Relaxed surfaces of TiTaB2 (Pmmm)

Miller indices refer to the conventional cell with roughly a = 3.2 Å, b = 3.1 Å, c = 8.7 Å. A slab's termination, or an adsorbate's site, needn't be the most stable one. Unless it was free, the lattice is the bulk crystal's, which may come from another functional.

A (001) slab (8 B, 4 Ta and 4 Ti atoms), relaxed in r2SCAN with the first 7 atoms held:
16
Lattice="3.0822 0 0 0 3.277 0 0 0 30.5266" pbc="T T F"
B 1.541 1.638 11.867
Ta 0 0 12.643
Ti 1.541 1.638 14.39
Ta 0 0 16.137
B 1.541 1.638 16.913
B 0 1.638 17.855
Ti 1.541 0 18.733
Ta 0 0 7.523
B 1.541 1.638 8.249
B 0 1.638 9.165
Ti 1.541 0 10.047
B 0 1.638 10.94
B 0 1.638 19.607
B 1.541 1.638 20.546
Ta 0 0 21.341
Ti 1.541 1.638 23.033

A (111) slab (20 B, 10 Ta and 10 Ti atoms), relaxed in r2SCAN:
40
Lattice="4.4988 0 0 2.1117 8.9721 0 0 0 24.8576" pbc="T T F"
B 2.01 2.944 7.537
Ta 4.226 3.579 7.703
Ti 1.998 5.313 7.924
B 3.111 8.938 7.989
Ti 3.151 0.851 8.187
B 0.931 1.677 8.205
Ta 4.231 7.056 8.568
B 1.976 7.806 8.625
B 4.376 2.344 9.644
Ta 2.123 3.098 9.847
B 5.43 8.41 10.047
Ti 4.373 4.775 10.218
Ti 1.058 0.293 10.303
B 3.307 1.147 10.488
Ta 2.123 6.465 10.64
B 4.366 7.212 10.87
B 2.253 1.769 11.83
Ta 4.496 2.529 12.016
B 3.304 7.835 12.205
Ti 2.249 4.205 12.429
Ti 5.555 8.691 12.429
B 1.194 0.575 12.653
Ta 4.502 5.881 12.841
B 2.245 6.641 13.027
B 4.631 1.199 13.988
Ta 2.376 1.945 14.218
B 5.691 7.263 14.37
Ti 4.625 3.635 14.64
Ti 3.44 8.117 14.555
B 3.567 0 14.811
Ta 2.376 5.312 15.01
B 4.621 6.066 15.214
B 2.523 0.605 16.232
Ta 4.767 1.354 16.29
B 3.568 6.733 16.652
Ti 5.846 7.56 16.67
Ti 2.501 3.098 16.934
B 3.499 8.444 16.869
Ta 4.772 4.832 17.155
B 2.489 5.466 17.321

A (110) slab (40 B, 20 Ta and 20 Ti atoms), relaxed in r2SCAN:
80
Lattice="4.4988 0 0 0 17.3734 0 0 0 26.1258" pbc="T T F"
B 3.382 7.845 7.635
B 3.382 9.528 7.635
Ti 1.038 8.687 7.651
Ti 2.259 4.308 8.43
Ti 2.259 13.065 8.43
B 2.246 6.878 8.526
B 2.246 10.495 8.526
B 2.267 1.927 8.607
Ta 4.486 2.582 8.616
Ta 4.495 6.125 8.65
Ta 4.495 11.248 8.65
Ta 4.486 14.791 8.616
B 2.267 15.446 8.607
B 1.19 0.882 9.563
B 1.19 16.491 9.563
Ti 3.436 0 9.697
B 1.193 7.805 9.753
Ti 3.427 8.687 9.81
B 1.193 9.569 9.753
B 0.15 1.836 10.79
Ta 2.395 2.619 10.811
Ti 0.14 4.347 10.793
Ta 2.392 6.088 10.811
Ta 2.392 11.285 10.811
Ti 0.14 13.026 10.793
Ta 2.395 14.754 10.811
B 0.15 15.537 10.79
B 0.136 6.854 10.851
B 0.136 10.519 10.851
Ti 1.338 0 11.888
B 3.583 0.884 11.901
B 3.583 16.49 11.901
B 3.573 7.801 11.984
Ti 1.314 8.687 12.008
B 3.573 9.573 11.984
B 2.53 1.823 13.046
B 2.53 15.55 13.046
Ta 0.275 2.61 13.051
Ti 2.525 4.343 13.063
Ta 0.276 6.077 13.075
B 2.52 6.864 13.08
B 2.52 10.51 13.08
Ta 0.276 11.297 13.075
Ti 2.525 13.03 13.063
Ta 0.275 14.764 13.051
Ti 3.736 0 14.118
B 1.476 0.886 14.141
B 1.476 16.487 14.141
B 1.467 7.803 14.225
Ti 3.711 8.687 14.238
B 1.467 9.57 14.225
B 0.415 1.833 15.275
Ta 2.657 2.598 15.314
Ti 0.411 4.339 15.333
Ta 2.654 6.068 15.315
B 0.4 6.85 15.336
B 0.4 10.523 15.336
Ta 2.654 11.306 15.315
Ti 0.411 13.034 15.333
Ta 2.657 14.775 15.314
B 0.415 15.541 15.275
Ti 1.622 0 16.316
B 3.856 0.882 16.373
Ti 1.614 8.687 16.429
B 3.856 16.491 16.373
B 3.859 7.804 16.563
B 3.859 9.569 16.563
Ta 0.555 2.562 17.476
Ta 0.564 6.104 17.51
B 2.782 6.76 17.519
B 2.782 10.614 17.519
Ta 0.564 11.269 17.51
Ta 0.555 14.812 17.476
B 2.803 1.809 17.6
B 2.803 15.565 17.6
Ti 2.79 4.378 17.696
Ti 2.79 12.995 17.696
Ti 4.011 0 18.475
B 1.667 0.841 18.491
B 1.667 16.532 18.491

A (103) slab (20 B, 10 Ta and 10 Ti atoms), relaxed in r2SCAN:
40
Lattice="3.0822 0 0 0 13.1189 0 0 0 24.4329" pbc="T T F"
B 0 4.043 7.606
Ta 0 1.602 7.718
B 1.541 8.173 7.736
Ti 1.541 12.32 7.804
Ti 1.541 5.744 7.964
B 1.541 3.37 8.073
Ta 0 9.852 8.136
B 0 7.532 8.168
B 0 6.399 9.614
B 1.541 10.627 9.763
Ta 0 4.027 9.886
Ti 1.541 1.634 10.001
Ti 1.541 8.212 10.106
Ta 0 12.367 10.228
B 1.541 5.789 10.318
B 0 10.006 10.472
B 0 8.861 11.821
B 1.541 13.093 11.906
Ta 0 6.496 12.01
Ti 1.541 4.104 12.216
Ti 1.541 10.663 12.216
Ta 0 1.712 12.423
B 1.541 8.233 12.527
B 0 12.466 12.612
B 0 11.32 13.961
B 1.541 2.418 14.115
Ta 0 8.96 14.205
Ti 1.541 13.115 14.327
Ti 1.541 6.574 14.432
Ta 0 4.18 14.547
B 1.541 10.7 14.67
B 0 1.808 14.819
B 0 0.676 16.265
Ta 0 11.475 16.297
B 1.541 4.838 16.36
Ti 1.541 2.464 16.469
Ti 1.541 9.006 16.629
B 1.541 0.034 16.697
Ta 0 6.606 16.715
B 0 4.165 16.827
